Relaxed structures: Fm-3m Pt(111) on P63mc BeO(11-20)

6 cells of Pt(111) on 2 of BeO(11-20), with [1-21] along [1-100]; the film is strained by +4.6% and −3.4% in the plane and −0.8% along its normal. The learned potential PET-MAD placed the film on the substrate, for up to three pairs of terminations. DFT then relaxed up to 6 Å on each side of the interface, with the rest of the substrate held and the rest of the film rigid, and the same atoms of each slab alone.

The interface (Be48O48Pt36), relaxed in r2SCAN+rVV10:
132
Lattice="0 4.657 0 -8.7324 0 0 0 0 43.2" pbc="T T F"
O -5.976 0.756 7.539
O -1.61 0.756 7.539
O -8.159 3.904 7.54
O -3.793 3.904 7.54
Be -4.474 0.61 7.72
Be -0.107 0.61 7.72
Be -6.658 4.052 7.72
Be -2.291 4.052 7.72
O -8.194 1.551 8.835
Be -6.546 1.57 8.803
O -3.828 1.551 8.835
Be -2.18 1.57 8.803
Be -8.73 3.09 8.803
O -6.012 3.108 8.834
Be -4.364 3.09 8.803
O -1.646 3.108 8.834
O -6.017 0.781 10.192
Be -4.371 0.772 10.208
O -1.651 0.781 10.192
Be -0.004 0.772 10.208
O -8.2 3.877 10.193
Be -6.554 3.886 10.209
O -3.833 3.877 10.193
Be -2.188 3.886 10.209
O -8.2 1.552 11.53
Be -6.55 1.552 11.53
O -3.833 1.552 11.53
Be -2.183 1.552 11.53
O -6.017 3.105 11.53
Be -4.366 3.105 11.53
O -1.65 3.105 11.53
Be 0 3.105 11.53
O -6.017 0.776 12.874
Be -4.366 0.776 12.874
O -1.65 0.776 12.874
Be 0 0.776 12.874
O -8.2 3.881 12.874
Be -6.55 3.881 12.874
O -3.833 3.881 12.874
Be -2.183 3.881 12.874
O -8.2 1.552 14.219
Be -6.55 1.552 14.219
O -3.833 1.552 14.219
Be -2.183 1.552 14.219
O -6.017 3.105 14.219
Be -4.366 3.105 14.219
O -1.65 3.105 14.219
Be 0 3.105 14.219
O -6.017 0.776 15.563
Be -4.366 0.776 15.563
O -1.65 0.776 15.563
Be 0 0.776 15.563
O -8.2 3.881 15.563
Be -6.55 3.881 15.563
O -3.833 3.881 15.563
Be -2.183 3.881 15.563
O -8.2 1.552 16.907
Be -6.55 1.552 16.907
O -3.833 1.552 16.907
Be -2.183 1.552 16.907
O -6.017 3.105 16.907
Be -4.366 3.105 16.907
O -1.65 3.105 16.907
Be 0 3.105 16.907
Be -2.184 3.879 18.248
O -6.017 0.777 18.251
Be -4.365 0.775 18.252
O -1.651 0.774 18.251
Be -0.004 0.775 18.256
O -8.197 3.88 18.254
Be -6.551 3.881 18.251
O -3.836 3.88 18.251
O -8.204 1.546 19.6
O -3.832 1.548 19.593
Be -6.558 1.557 19.583
Be -2.178 1.551 19.601
O -6.02 3.107 19.594
Be -4.367 3.099 19.592
O -1.649 3.103 19.567
Be -0.007 3.1 19.596
O -6.004 0.772 20.939
Be -4.367 0.754 20.942
Be -6.562 3.905 20.945
O -3.827 3.883 20.943
Be -2.181 3.877 20.942
O -1.647 0.755 20.961
Be -0.013 0.751 20.974
O -8.191 3.884 20.964
O -1.63 3.033 22.138
O -8.117 1.594 22.209
Be -6.563 1.64 22.155
O -3.831 1.562 22.22
Be -2.235 1.602 22.24
Be -0.088 3.025 22.204
O -5.95 3.091 22.198
Be -4.364 3.051 22.212
Pt -4.567 1.202 24.305
Pt -6.113 3.588 24.291
Pt -7.661 1.233 24.357
Pt -3.144 3.557 24.494
Pt -1.733 1.214 24.621
Pt -0.301 3.578 24.572
Pt -6.038 0.516 26.447
Pt -4.606 2.849 26.658
Pt -7.473 2.858 26.676
Pt -3.182 0.54 26.8
Pt -0.184 0.556 26.816
Pt -1.695 2.88 26.837
Pt -6.025 2.104 28.855
Pt -7.426 4.471 28.92
Pt -4.626 4.461 28.921
Pt -3.162 2.173 28.982
Pt -0.167 2.186 28.979
Pt -1.665 4.522 28.993
Pt -7.487 1.446 31.166
Pt -4.576 1.446 31.166
Pt -1.665 1.446 31.166
Pt -6.031 3.775 31.166
Pt -3.12 3.775 31.166
Pt -0.209 3.775 31.166
Pt -6.03 0.74 33.391
Pt -3.119 0.74 33.391
Pt -0.209 0.74 33.391
Pt -7.486 3.068 33.391
Pt -4.575 3.068 33.391
Pt -1.664 3.068 33.391
Pt -7.484 0.054 35.648
Pt -4.573 0.054 35.648
Pt -1.663 0.054 35.648
Pt -6.029 2.382 35.648
Pt -3.118 2.382 35.648
Pt -0.207 2.382 35.648

The strained slab of Fm-3m Pt(111) alone (Pt36), relaxed in r2SCAN+rVV10:
36
Lattice="0 4.657 0 -8.7324 0 0 0 0 25.6" pbc="T T F"
Pt -7.493 1.162 7.205
Pt -4.591 1.164 7.203
Pt -1.679 1.164 7.208
Pt -6.04 3.491 7.204
Pt -3.135 3.492 7.206
Pt -0.217 3.491 7.206
Pt -6.046 0.473 9.466
Pt -3.135 0.474 9.466
Pt -0.224 0.474 9.466
Pt -7.502 2.802 9.467
Pt -4.59 2.802 9.467
Pt -1.679 2.803 9.465
Pt -6.051 2.107 11.688
Pt -3.14 2.106 11.69
Pt -0.229 2.106 11.69
Pt -7.506 4.435 11.69
Pt -4.595 4.435 11.689
Pt -1.684 4.434 11.69
Pt -7.507 1.406 13.915
Pt -4.596 1.406 13.915
Pt -1.685 1.406 13.915
Pt -6.051 3.735 13.915
Pt -3.141 3.735 13.915
Pt -0.23 3.735 13.915
Pt -6.051 0.7 16.139
Pt -3.14 0.7 16.139
Pt -0.229 0.7 16.139
Pt -7.506 3.028 16.139
Pt -4.595 3.028 16.139
Pt -1.685 3.028 16.139
Pt -7.505 0.014 18.397
Pt -4.594 0.014 18.397
Pt -1.683 0.014 18.397
Pt -6.049 2.342 18.397
Pt -3.138 2.342 18.397
Pt -0.228 2.342 18.397
